Relaxed structures: Fd-3m LaMg2(110) on Pm-3m ZrRu(110)

3 cells of LaMg2(110) on 11 of ZrRu(110), with [1-1-2] along [1-13]; the film is strained by +0.6% and +0.6% in the plane and −0.2% along its normal. The learned potential PET-MAD placed the film on the substrate, for up to three pairs of terminations. DFT then relaxed up to 6 Å on each side of the interface, with the rest of the substrate held and the rest of the film rigid, and the same atoms of each slab alone.

The interface (24 La, 48 Mg, 55 Ru and 55 Zr atoms), relaxed in r2SCAN+rVV10:
182
Lattice="-9.7623 -4.602 0 6.5082 -13.8059 0 0 0 34.56" pbc="T T F"
Zr -3.248 -13.806 6.621
Zr 0.007 -13.806 6.621
Zr 3.261 -13.806 6.621
Zr -6.502 -9.204 6.621
Zr -3.248 -9.204 6.621
Zr 0.007 -9.204 6.621
Zr 3.261 -9.204 6.621
Zr -9.756 -4.601 6.621
Zr -6.502 -4.601 6.621
Zr -3.248 -4.602 6.621
Zr 0.007 -4.601 6.621
Ru -1.62 -16.11 6.869
Ru -4.874 -11.508 6.869
Ru -1.62 -11.508 6.869
Ru 1.634 -11.508 6.869
Ru 4.888 -11.508 6.869
Ru -8.128 -6.906 6.869
Ru -4.874 -6.906 6.869
Ru -1.62 -6.906 6.869
Ru 1.634 -6.906 6.869
Ru -4.874 -2.304 6.869
Ru -1.62 -2.304 6.869
Zr -3.248 -16.106 8.937
Zr 0.006 -16.106 8.937
Zr -6.502 -11.505 8.937
Zr -3.248 -11.505 8.937
Zr 0.006 -11.505 8.937
Zr 3.26 -11.505 8.937
Zr -6.502 -6.902 8.937
Zr -3.248 -6.903 8.937
Zr 0.006 -6.902 8.937
Zr -3.248 -2.3 8.937
Zr 0.006 -2.3 8.937
Ru -4.882 -13.808 8.956
Ru -1.628 -13.808 8.956
Ru 1.626 -13.808 8.956
Ru 4.881 -13.808 8.956
Ru -4.882 -9.206 8.956
Ru -1.628 -9.206 8.956
Ru 1.627 -9.206 8.956
Ru -8.136 -4.604 8.956
Ru -4.882 -4.604 8.956
Ru -1.628 -4.604 8.956
Ru 1.627 -4.604 8.956
Ru -1.627 -16.107 11.275
Zr -3.254 -13.806 11.275
Zr 0 -13.806 11.275
Zr 3.254 -13.806 11.275
Ru -4.881 -11.505 11.275
Ru -1.627 -11.505 11.275
Ru 1.627 -11.505 11.275
Ru 4.881 -11.505 11.275
Zr -6.508 -9.204 11.275
Zr -3.254 -9.204 11.275
Zr 0 -9.204 11.275
Zr 3.254 -9.204 11.275
Ru -8.135 -6.903 11.275
Ru -4.881 -6.903 11.275
Ru -1.627 -6.903 11.275
Ru 1.627 -6.903 11.275
Zr -6.508 -4.602 11.275
Zr -3.254 -4.602 11.275
Zr 0 -4.602 11.275
Ru -4.881 -2.301 11.275
Ru -1.627 -2.301 11.275
Zr 0 0 11.275
Ru -1.632 -13.818 13.547
Zr 0.008 -11.493 13.538
Ru -1.645 -9.217 13.548
Zr -3.251 -16.127 13.587
Zr 0.007 -16.129 13.568
Ru -4.874 -13.802 13.579
Ru 1.632 -13.799 13.55
Ru 4.878 -13.792 13.59
Zr -3.26 -11.506 13.581
Zr 3.255 -11.499 13.591
Ru -4.9 -9.22 13.586
Ru 1.626 -9.195 13.565
Zr -6.516 -6.908 13.602
Zr -3.274 -6.901 13.556
Zr -0.007 -6.909 13.567
Zr 3.246 -6.895 13.582
Ru -8.119 -4.608 13.595
Ru -4.87 -4.603 13.577
Ru -1.63 -4.587 13.565
Ru 1.62 -4.603 13.573
Zr -3.232 -2.3 13.594
Zr 0.001 -2.276 13.588
Ru -1.568 -11.523 15.711
Ru -4.864 -6.91 15.748
Ru -1.72 -6.923 15.674
Ru -4.819 -2.308 15.721
Ru -1.594 -16.117 15.822
Zr -0.039 -13.782 15.796
Ru 1.641 -11.484 15.816
Ru 4.9 -11.514 15.837
Zr 3.299 -9.154 15.849
Ru -8.134 -6.907 15.844
Ru 1.545 -6.906 15.841
Zr 0.014 -4.58 15.83
Zr -3.266 -13.865 15.882
Zr 3.179 -13.739 15.898
Ru -4.892 -11.498 15.874
Zr -6.544 -9.284 15.928
Zr -3.295 -9.233 15.921
Zr -0.074 -9.236 15.863
Zr -9.709 -4.588 15.937
Zr -6.43 -4.608 15.939
Ru -1.623 -2.278 15.853
Zr -3.18 -4.596 15.962
Mg 0.22 -15.889 17.86
Mg -2.917 -11.713 17.867
Mg -6.365 -7.106 17.95
Mg -0.586 -6.639 17.888
Mg -3.41 -7.074 18.099
Mg -3.369 -2.116 18.12
Mg 3.434 -11.208 18.172
Mg 1.561 -8.898 18.156
Mg 4.863 -13.632 18.371
La 0.283 -12.216 18.593
La -0.025 -2.778 18.565
La -2.849 -15.415 18.75
Mg -5.329 -12.912 18.769
Mg -4.706 -9.678 18.815
Mg -4.628 -4.564 18.962
La 2.026 -5.905 19.067
La -7.951 -4.566 19.168
La -1.318 -9.313 19.447
Mg -1.812 -5.681 20.434
Mg 0.814 -15.811 20.618
Mg -2.993 -11.983 20.686
Mg 2.11 -9.643 20.729
Mg -6.625 -7.786 20.695
Mg 5.717 -13.415 20.921
La 2.547 -12.859 21.858
La -3.469 -8.523 21.881
La -2.438 -2.522 21.872
Mg -0.985 -13.805 22.048
La -6.114 -11.255 22.039
La -4.539 -14.791 22.139
Mg 0.148 -7.585 22.053
Mg 0.622 -4.531 22.087
Mg -1.572 -16.82 22.237
Mg -8.633 -6.132 22.225
Mg -0.399 -10.793 22.253
La -5.007 -5.125 22.28
Mg 0.915 -15.693 23.676
Mg 5.796 -13.392 23.676
Mg -2.882 -11.858 23.676
Mg 1.999 -9.557 23.676
Mg -6.678 -8.023 23.676
Mg -1.797 -5.722 23.676
Mg 3.355 -14.541 25.134
Mg -5.322 -13.007 25.134
Mg 3.898 -11.472 25.137
Mg -4.78 -9.938 25.137
Mg -4.237 -6.871 25.134
Mg -3.695 -3.802 25.137
La -2.427 -15.102 25.262
La 0.459 -12.446 25.259
La -1.342 -8.966 25.262
La 1.543 -6.31 25.259
La -7.134 -4.776 25.259
La -0.258 -2.83 25.262
Mg 0.987 -15.703 26.775
Mg 5.728 -13.378 26.768
Mg -2.949 -11.844 26.768
Mg 2.072 -9.567 26.775
Mg -6.606 -8.033 26.775
Mg -1.865 -5.708 26.768
La -4.423 -14.748 27.981
La 2.46 -12.802 27.988
La -6.217 -11.268 27.988
La -3.338 -8.612 27.981
La -5.133 -5.132 27.988
La -2.254 -2.476 27.981
Mg -1.523 -16.838 28.079
Mg -0.982 -13.772 28.085
Mg -0.438 -10.702 28.079
Mg 0.103 -7.636 28.085
Mg -8.575 -6.102 28.085
Mg 0.647 -4.566 28.079

The strained slab of Fd-3m LaMg2(110) alone (24 La and 48 Mg atoms), relaxed in r2SCAN+rVV10:
72
Lattice="-9.7623 -4.602 0 6.5082 -13.8059 0 0 0 24" pbc="T T F"
Mg 0.758 -15.655 6.701
Mg 5.942 -13.432 6.701
Mg -2.737 -11.898 6.7
Mg 1.842 -9.519 6.7
Mg -6.834 -7.985 6.7
Mg -1.651 -5.763 6.701
Mg 3.35 -14.544 8.11
Mg -5.328 -13.01 8.11
Mg 3.892 -11.476 8.114
Mg -4.785 -9.942 8.114
Mg -4.243 -6.874 8.11
Mg -3.7 -3.805 8.114
La -2.304 -15.156 8.263
La 0.325 -12.396 8.263
La -1.219 -9.021 8.263
La 1.411 -6.26 8.264
La -7.267 -4.727 8.264
La -0.133 -2.885 8.262
Mg 0.897 -15.694 9.722
Mg 5.803 -13.393 9.722
Mg -2.875 -11.859 9.722
Mg 1.982 -9.559 9.721
Mg -6.696 -8.024 9.721
Mg -1.79 -5.723 9.722
La -4.544 -14.709 11.189
La 2.568 -12.844 11.189
La -6.11 -11.31 11.189
La -3.459 -8.573 11.189
La -5.025 -5.173 11.189
La -2.375 -2.437 11.19
Mg -1.531 -16.844 11.304
Mg -0.988 -13.777 11.296
Mg -0.446 -10.708 11.304
Mg 0.096 -7.641 11.296
Mg -8.581 -6.107 11.296
Mg 0.639 -4.572 11.304
Mg 0.911 -15.695 12.812
Mg 5.792 -13.394 12.812
Mg -2.886 -11.86 12.812
Mg 1.995 -9.559 12.812
Mg -6.682 -8.025 12.812
Mg -1.801 -5.724 12.812
Mg 3.351 -14.543 14.27
Mg -5.326 -13.009 14.27
Mg 3.894 -11.474 14.273
Mg -4.784 -9.94 14.273
Mg -4.241 -6.873 14.27
Mg -3.699 -3.804 14.273
La -2.431 -15.104 14.398
La 0.455 -12.448 14.395
La -1.346 -8.968 14.398
La 1.539 -6.312 14.395
La -7.138 -4.778 14.395
La -0.262 -2.832 14.398
Mg 0.983 -15.705 15.911
Mg 5.724 -13.38 15.904
Mg -2.953 -11.846 15.904
Mg 2.068 -9.569 15.911
Mg -6.61 -8.035 15.911
Mg -1.869 -5.71 15.904
La -4.427 -14.75 17.117
La 2.456 -12.804 17.124
La -6.221 -11.27 17.124
La -3.342 -8.614 17.117
La -5.136 -5.134 17.124
La -2.258 -2.478 17.117
Mg -1.527 -16.84 17.215
Mg -0.986 -13.774 17.221
Mg -0.442 -10.704 17.215
Mg 0.099 -7.638 17.221
Mg -8.579 -6.104 17.221
Mg 0.643 -4.568 17.215

The interface (24 La, 48 Mg, 55 Ru and 55 Zr atoms), relaxed in r2SCAN+rVV10:
182
Lattice="-9.7623 -4.602 0 6.5082 -13.8059 0 0 0 35.84" pbc="T T F"
Zr -3.248 -13.806 6.818
Zr 0.007 -13.806 6.818
Zr 3.261 -13.806 6.818
Zr -6.502 -9.204 6.818
Zr -3.248 -9.204 6.818
Zr 0.007 -9.204 6.818
Zr 3.261 -9.204 6.818
Zr -9.756 -4.601 6.818
Zr -6.502 -4.601 6.818
Zr -3.248 -4.602 6.818
Zr 0.007 -4.601 6.818
Ru -1.62 -16.11 7.066
Ru -4.874 -11.508 7.066
Ru -1.62 -11.508 7.066
Ru 1.634 -11.508 7.066
Ru 4.888 -11.508 7.066
Ru -8.128 -6.906 7.066
Ru -4.874 -6.906 7.066
Ru -1.62 -6.906 7.066
Ru 1.634 -6.906 7.066
Ru -4.874 -2.304 7.066
Ru -1.62 -2.304 7.066
Zr -3.248 -16.106 9.133
Zr 0.006 -16.106 9.133
Zr -6.502 -11.505 9.133
Zr -3.248 -11.505 9.133
Zr 0.006 -11.505 9.133
Zr 3.26 -11.505 9.133
Zr -6.502 -6.902 9.133
Zr -3.248 -6.903 9.133
Zr 0.006 -6.902 9.133
Zr -3.248 -2.3 9.133
Zr 0.006 -2.3 9.133
Ru -4.882 -13.808 9.153
Ru -1.628 -13.808 9.153
Ru 1.626 -13.808 9.153
Ru 4.881 -13.808 9.153
Ru -4.882 -9.206 9.153
Ru -1.628 -9.206 9.153
Ru 1.627 -9.206 9.153
Ru -8.136 -4.604 9.153
Ru -4.882 -4.604 9.153
Ru -1.628 -4.604 9.153
Ru 1.627 -4.604 9.153
Ru -1.627 -16.107 11.472
Zr -3.254 -13.806 11.472
Zr 0 -13.806 11.472
Zr 3.254 -13.806 11.472
Ru -4.881 -11.505 11.472
Ru -1.627 -11.505 11.472
Ru 1.627 -11.505 11.472
Ru 4.881 -11.505 11.472
Zr -6.508 -9.204 11.472
Zr -3.254 -9.204 11.472
Zr 0 -9.204 11.472
Zr 3.254 -9.204 11.472
Ru -8.135 -6.903 11.472
Ru -4.881 -6.903 11.472
Ru -1.627 -6.903 11.472
Ru 1.627 -6.903 11.472
Zr -6.508 -4.602 11.472
Zr -3.254 -4.602 11.472
Zr 0 -4.602 11.472
Ru -4.881 -2.301 11.472
Ru -1.627 -2.301 11.472
Zr 0 0 11.472
Zr -3.244 -16.071 13.731
Zr -3.269 -11.526 13.745
Ru -4.895 -9.206 13.735
Ru -1.617 -9.202 13.748
Zr -3.234 -6.851 13.748
Zr 0.008 -16.109 13.796
Ru -4.89 -13.78 13.771
Ru -1.622 -13.814 13.766
Ru 1.628 -13.831 13.797
Ru 4.866 -13.801 13.752
Zr -0.001 -11.501 13.778
Zr 3.237 -11.52 13.759
Ru 1.619 -9.195 13.787
Zr -6.511 -6.883 13.769
Zr 0.011 -6.904 13.826
Zr 3.238 -6.89 13.803
Ru -8.14 -4.576 13.751
Ru -4.887 -4.591 13.785
Ru -1.615 -4.6 13.778
Ru 1.627 -4.598 13.79
Zr -3.263 -2.319 13.815
Zr -0.012 -2.323 13.764
Zr 6.454 -13.744 15.941
Ru -1.677 -11.563 15.947
Ru 1.64 -11.509 15.916
Ru 4.849 -11.457 15.91
Zr -3.245 -9.184 15.874
Ru -4.86 -6.888 15.927
Ru -1.705 -16.072 16.028
Ru -4.891 -11.452 16.049
Ru -1.61 -6.901 15.986
Ru -8.112 -6.83 15.982
Ru -1.578 -2.318 15.98
Zr 0.041 -13.853 16.1
Zr -3.259 -13.768 16.073
Zr 3.251 -9.154 16.058
Zr -6.47 -9.139 16.055
Ru 1.59 -6.91 16.064
Zr -6.59 -4.588 16.089
Ru -4.844 -2.333 16.069
Zr 3.263 -13.848 16.216
Zr -0.023 -9.321 16.232
Zr -3.293 -4.702 16.174
Zr 0.073 -4.494 16.185
Mg -6.162 -7.041 18.307
La 5.096 -11.309 18.427
Mg -6.81 -10.821 18.401
Mg 1.71 -11.905 18.518
La -0.542 -6.784 18.501
Mg 1.419 -14.894 18.616
La -1.615 -12.388 18.6
La -2.238 -2.883 18.631
La -3.498 -9.381 18.702
Mg 2.051 -8.967 18.719
La -9.101 -5.591 18.669
Mg -5.366 -4.019 18.682
Mg -1.295 -15.998 18.904
Mg -4.901 -12.537 19.709
Mg 1.182 -4.011 19.786
Mg -3.753 -6.067 19.962
Mg 3.701 -13.774 20.163
Mg -0.156 -9.913 20.2
Mg -3.018 -14.227 21.426
La -5.545 -9.071 21.42
La -7.024 -5.374 21.425
Mg -3.523 -17.248 21.526
La 0.435 -13.281 21.501
Mg -2.582 -11.102 21.631
La 3.163 -10.524 21.581
Mg -2.03 -8.033 21.625
Mg -1.331 -4.956 21.566
Mg -0.764 -1.879 21.65
La 1.578 -7.124 21.665
La -4.204 -2.877 21.737
Mg -4.93 -12.303 23.05
Mg 1.105 -3.811 23.023
Mg -1.145 -16.064 23.056
Mg 3.776 -13.767 23.132
Mg -3.85 -6.121 23.09
Mg -0.091 -9.973 23.151
Mg 1.313 -14.943 24.628
Mg 1.854 -11.873 24.633
Mg -6.823 -10.339 24.633
Mg 2.397 -8.807 24.628
Mg -6.28 -7.273 24.628
Mg -5.738 -4.204 24.633
La -4.394 -15.514 24.675
La -1.66 -12.834 24.67
La -3.309 -9.378 24.675
La -0.575 -6.698 24.67
La -9.253 -5.164 24.67
La -2.224 -3.242 24.675
Mg -1.116 -16.095 26.166
Mg 3.739 -13.79 26.163
Mg -4.938 -12.256 26.163
Mg -0.031 -9.959 26.166
Mg -3.854 -6.12 26.163
Mg 1.054 -3.823 26.166
Mg -3.568 -17.244 27.717
Mg -3.028 -14.176 27.722
La 0.504 -13.218 27.663
Mg -2.483 -11.108 27.717
La 3.202 -10.529 27.66
La -5.475 -8.995 27.66
Mg -1.944 -8.04 27.722
La 1.588 -7.082 27.663
La -7.089 -5.548 27.663
Mg -1.398 -4.972 27.717
La -4.391 -2.86 27.66
Mg -0.859 -1.904 27.722
Mg -0.968 -16.128 29.155
Mg 3.592 -13.761 29.158
Mg -5.085 -12.227 29.158
Mg 0.116 -9.992 29.155
Mg -4 -6.091 29.158
Mg 1.201 -3.856 29.155

The strained slab of Fd-3m LaMg2(110) alone (24 La and 48 Mg atoms), relaxed in r2SCAN+rVV10:
72
Lattice="-9.7623 -4.602 0 6.5082 -13.8059 0 0 0 24" pbc="T T F"
Mg 1.309 -14.912 6.693
Mg 1.851 -11.844 6.703
Mg -6.827 -10.31 6.704
Mg 2.395 -8.776 6.695
Mg -6.283 -7.242 6.694
Mg -5.742 -4.175 6.702
La -4.508 -15.49 6.809
La -1.551 -12.803 6.813
La -3.423 -9.354 6.809
La -0.465 -6.666 6.812
La -9.143 -5.133 6.813
La -2.339 -3.217 6.808
Mg -1.196 -16.044 8.053
Mg 3.815 -13.782 8.052
Mg -4.862 -12.248 8.052
Mg -0.112 -9.908 8.053
Mg -3.778 -6.112 8.052
Mg 0.972 -3.772 8.053
La 0.448 -13.174 9.629
La 3.256 -10.515 9.628
La -5.421 -8.981 9.629
La 1.532 -7.038 9.631
La -7.145 -5.505 9.63
La -4.337 -2.845 9.629
Mg -3.572 -17.213 9.68
Mg -3.029 -14.146 9.683
Mg -2.487 -11.077 9.68
Mg -1.945 -8.01 9.683
Mg -1.403 -4.941 9.68
Mg -0.861 -1.874 9.683
Mg -1.122 -16.063 11.172
Mg 3.741 -13.762 11.172
Mg -4.937 -12.228 11.172
Mg -0.037 -9.927 11.172
Mg -3.852 -6.092 11.172
Mg 1.048 -3.791 11.172
Mg 1.311 -14.914 12.707
La -1.662 -12.805 12.748
Mg 1.852 -11.845 12.711
Mg -6.825 -10.311 12.711
Mg 2.396 -8.778 12.707
Mg -6.282 -7.244 12.707
La -0.577 -6.669 12.748
La -9.255 -5.135 12.748
Mg -5.74 -4.175 12.711
La -4.396 -15.486 12.753
La -3.311 -9.35 12.753
La -2.226 -3.213 12.753
Mg -1.118 -16.066 14.244
Mg 3.737 -13.761 14.241
Mg -4.94 -12.227 14.241
Mg -0.033 -9.93 14.244
Mg -3.856 -6.091 14.241
Mg 1.052 -3.794 14.244
La 0.502 -13.189 15.741
La 3.2 -10.501 15.738
La -5.477 -8.966 15.738
La 1.586 -7.053 15.741
La -7.091 -5.519 15.741
La -4.393 -2.831 15.738
Mg -3.57 -17.215 15.796
Mg -3.03 -14.147 15.8
Mg -2.485 -11.079 15.796
Mg -1.946 -8.011 15.8
Mg -1.4 -4.943 15.796
Mg -0.861 -1.875 15.8
Mg -0.97 -16.099 17.234
Mg 3.59 -13.732 17.236
Mg -5.087 -12.198 17.236
Mg 0.114 -9.963 17.234
Mg -4.002 -6.062 17.236
Mg 1.199 -3.827 17.234

The interface (24 La, 48 Mg, 55 Ru and 55 Zr atoms), relaxed in r2SCAN+rVV10:
182
Lattice="-9.7623 -4.602 0 6.5082 -13.8059 0 0 0 35.84" pbc="T T F"
Zr -3.248 -13.806 6.594
Zr 0.007 -13.806 6.594
Zr 3.261 -13.806 6.594
Zr -6.502 -9.204 6.594
Zr -3.248 -9.204 6.594
Zr 0.007 -9.204 6.594
Zr 3.261 -9.204 6.594
Zr -9.756 -4.601 6.594
Zr -6.502 -4.601 6.594
Zr -3.248 -4.602 6.594
Zr 0.007 -4.601 6.594
Ru -1.62 -16.11 6.843
Ru -4.874 -11.508 6.843
Ru -1.62 -11.508 6.843
Ru 1.634 -11.508 6.843
Ru 4.888 -11.508 6.843
Ru -8.128 -6.906 6.843
Ru -4.874 -6.906 6.843
Ru -1.62 -6.906 6.843
Ru 1.634 -6.906 6.843
Ru -4.874 -2.304 6.843
Ru -1.62 -2.304 6.843
Zr -3.248 -16.106 8.91
Zr 0.006 -16.106 8.91
Ru -4.882 -13.808 8.93
Ru -1.628 -13.808 8.93
Ru 1.626 -13.808 8.93
Ru 4.881 -13.808 8.93
Zr -6.502 -11.505 8.91
Zr -3.248 -11.505 8.91
Zr 0.006 -11.505 8.91
Zr 3.26 -11.505 8.91
Ru -4.882 -9.206 8.93
Ru -1.628 -9.206 8.93
Ru 1.627 -9.206 8.93
Zr -6.502 -6.902 8.91
Zr -3.248 -6.903 8.91
Zr 0.006 -6.902 8.91
Ru -8.136 -4.604 8.93
Ru -4.882 -4.604 8.93
Ru -1.628 -4.604 8.93
Ru 1.627 -4.604 8.93
Zr -3.248 -2.3 8.91
Zr 0.006 -2.3 8.91
Ru -1.627 -16.107 11.249
Zr -3.254 -13.806 11.249
Zr 0 -13.806 11.249
Zr 3.254 -13.806 11.249
Ru -4.881 -11.505 11.249
Ru -1.627 -11.505 11.249
Ru 1.627 -11.505 11.249
Ru 4.881 -11.505 11.249
Zr -6.508 -9.204 11.249
Zr -3.254 -9.204 11.249
Zr 0 -9.204 11.249
Zr 3.254 -9.204 11.249
Ru -8.135 -6.903 11.249
Ru -4.881 -6.903 11.249
Ru -1.627 -6.903 11.249
Ru 1.627 -6.903 11.249
Zr -6.508 -4.602 11.249
Zr -3.254 -4.602 11.249
Zr 0 -4.602 11.249
Ru -4.881 -2.301 11.249
Ru -1.627 -2.301 11.249
Zr 0 0 11.249
Zr -3.259 -16.082 13.549
Ru 4.876 -13.803 13.54
Zr -3.242 -11.497 13.533
Ru -4.871 -9.179 13.514
Ru -1.61 -9.207 13.532
Zr -6.512 -6.905 13.531
Zr -3.239 -6.886 13.513
Ru -8.151 -4.596 13.529
Ru -4.882 -4.583 13.543
Ru -1.62 -4.599 13.511
Zr -3.267 -2.29 13.547
Zr -0.002 -2.309 13.536
Zr -0.002 -16.099 13.575
Ru -4.884 -13.796 13.554
Ru -1.625 -13.8 13.557
Ru 1.63 -13.812 13.572
Zr 0.003 -11.502 13.569
Zr 3.268 -11.509 13.568
Ru 1.638 -9.198 13.581
Zr 0.027 -6.909 13.556
Zr 3.255 -6.909 13.574
Ru 1.635 -4.619 13.559
Ru -1.718 -16.086 15.747
Ru -4.81 -11.454 15.683
Ru 1.659 -11.514 15.738
Ru -4.893 -6.858 15.721
Ru -1.603 -6.875 15.698
Ru -1.615 -2.328 15.719
Ru -1.605 -11.469 15.805
Ru 4.854 -11.495 15.786
Zr -6.465 -9.164 15.843
Zr -3.259 -9.122 15.813
Ru -8.164 -6.867 15.77
Zr -6.531 -4.651 15.816
Zr -3.252 -4.621 15.844
Ru -4.861 -2.311 15.843
Zr -0.019 -0.012 15.835
Zr 0.005 -13.826 15.892
Zr 3.282 -13.817 15.927
Zr -3.291 -13.71 15.905
Zr -0.014 -9.184 15.913
Zr 3.281 -9.214 15.914
Ru 1.666 -6.895 15.901
Zr 0.007 -4.594 15.868
Mg -0.282 -16.351 17.89
Mg 0.184 -11.511 17.949
Mg -6.018 -11.444 17.991
Mg 2.99 -11.571 18.154
Mg -5.089 -7.804 18.245
Mg 1.649 -5.047 18.32
La -1.815 -2.569 18.345
La -3.628 -16.185 18.393
La -1.457 -6.768 18.414
La -2.936 -10.5 18.525
Mg -4.787 -4.567 18.456
Mg 1.656 -14.467 18.561
Mg 1.622 -8.759 18.614
La -7.991 -6.055 18.581
La -1.884 -13.609 19.055
Mg 3.86 -13.738 20.327
Mg -5.042 -12.875 20.311
Mg -0.152 -10.205 20.489
Mg -0.984 -16.517 20.593
Mg -4.12 -6.405 20.602
Mg 0.684 -4.026 20.616
La -5.683 -9.393 21.403
La 0.582 -13.368 21.739
La -4.362 -3.085 21.737
Mg -2.144 -8.372 21.828
Mg -3.548 -17.552 21.908
Mg -2.586 -11.476 21.909
La 3.083 -10.75 21.892
La 1.474 -7.346 21.857
Mg -1.581 -5.292 21.931
Mg -0.965 -2.085 21.939
Mg -3.125 -14.529 22.01
La -7.202 -5.889 22.016
Mg -1.213 -16.38 23.46
Mg 3.668 -14.079 23.46
Mg -5.009 -12.545 23.46
Mg -0.128 -10.244 23.46
Mg -3.925 -6.409 23.46
Mg 0.957 -4.108 23.46
Mg 1.204 -15.232 24.955
Mg 1.75 -12.147 24.959
La 5.258 -11.195 24.983
La -3.419 -9.661 24.983
Mg 2.288 -9.096 24.955
Mg -6.389 -7.562 24.955
Mg 2.834 -6.011 24.959
Mg -5.843 -4.477 24.959
La -2.334 -3.525 24.983
La -1.698 -13.13 25.078
La -0.613 -6.994 25.078
La -9.291 -5.46 25.078
Mg 3.59 -14.065 26.463
Mg -5.088 -12.531 26.463
Mg -4.003 -6.395 26.463
Mg -1.217 -16.378 26.609
Mg -0.132 -10.242 26.609
Mg 0.953 -4.106 26.609
La 0.336 -13.488 27.885
La 1.421 -7.352 27.885
La -7.257 -5.818 27.885
Mg -3.222 -14.433 27.988
Mg 5.997 -12.913 27.982
Mg -2.68 -11.379 27.982
La 3.103 -10.813 27.962
La -5.574 -9.279 27.962
Mg -2.138 -8.297 27.988
Mg -1.595 -5.243 27.982
La -4.489 -3.143 27.962
Mg -1.053 -2.162 27.988
Mg 3.398 -14.03 29.422
Mg -5.279 -12.496 29.422
Mg -4.194 -6.36 29.422

The strained slab of Fd-3m LaMg2(110) alone (24 La and 48 Mg atoms), relaxed in r2SCAN+rVV10:
72
Lattice="-9.7623 -4.602 0 6.5082 -13.8059 0 0 0 25.6" pbc="T T F"
Mg -1.292 -16.3 6.761
Mg -0.205 -10.164 6.761
Mg 0.878 -4.028 6.76
Mg 1.25 -15.19 8.178
La -1.739 -13.054 8.194
Mg 1.792 -12.117 8.185
Mg -6.886 -10.583 8.184
Mg 2.336 -9.054 8.179
Mg -6.343 -7.519 8.178
La -0.654 -6.92 8.193
La -9.334 -5.386 8.193
Mg -5.802 -4.447 8.184
La -4.4 -15.793 8.331
La -3.317 -9.656 8.33
La -2.232 -3.521 8.329
Mg 3.729 -14.046 9.645
Mg -4.949 -12.512 9.645
Mg -3.865 -6.376 9.644
Mg -0.129 -10.205 9.749
Mg 0.955 -4.068 9.749
Mg -1.213 -16.341 9.751
Mg -3.062 -14.411 11.25
La 0.46 -13.497 11.186
La 3.193 -10.772 11.188
La -5.484 -9.239 11.188
Mg -1.978 -8.276 11.248
La 1.545 -7.359 11.186
La -7.132 -5.824 11.186
La -4.398 -3.103 11.188
Mg -0.893 -2.14 11.248
Mg -3.613 -17.512 11.26
Mg -2.529 -11.375 11.258
Mg -1.444 -5.24 11.258
Mg -1.15 -16.35 12.795
Mg 3.731 -14.049 12.795
Mg -4.946 -12.515 12.795
Mg -0.065 -10.214 12.795
Mg -3.862 -6.379 12.795
Mg 1.019 -4.078 12.795
La -4.441 -15.766 14.318
Mg 1.266 -15.202 14.29
Mg 1.813 -12.117 14.294
Mg -6.865 -10.583 14.294
La -3.356 -9.63 14.318
Mg 2.351 -9.066 14.29
Mg -6.327 -7.532 14.29
Mg -5.78 -4.447 14.294
La -2.272 -3.494 14.318
La -1.635 -13.099 14.413
La -0.55 -6.963 14.413
La -9.228 -5.429 14.413
Mg 3.652 -14.035 15.798
Mg -5.025 -12.501 15.798
Mg -3.94 -6.365 15.798
Mg -1.154 -16.348 15.944
Mg -0.069 -10.212 15.944
Mg 1.015 -4.076 15.944
La 0.399 -13.458 17.22
La 1.483 -7.322 17.22
La -7.194 -5.788 17.22
Mg -3.159 -14.403 17.323
Mg 6.06 -12.882 17.317
Mg -2.617 -11.348 17.317
La 3.166 -10.783 17.297
La -5.511 -9.249 17.297
Mg -2.075 -8.267 17.323
Mg -1.533 -5.212 17.317
La -4.427 -3.113 17.297
Mg -0.99 -2.131 17.323
Mg 3.461 -13.999 18.757
Mg -5.216 -12.465 18.757
Mg -4.132 -6.329 18.757
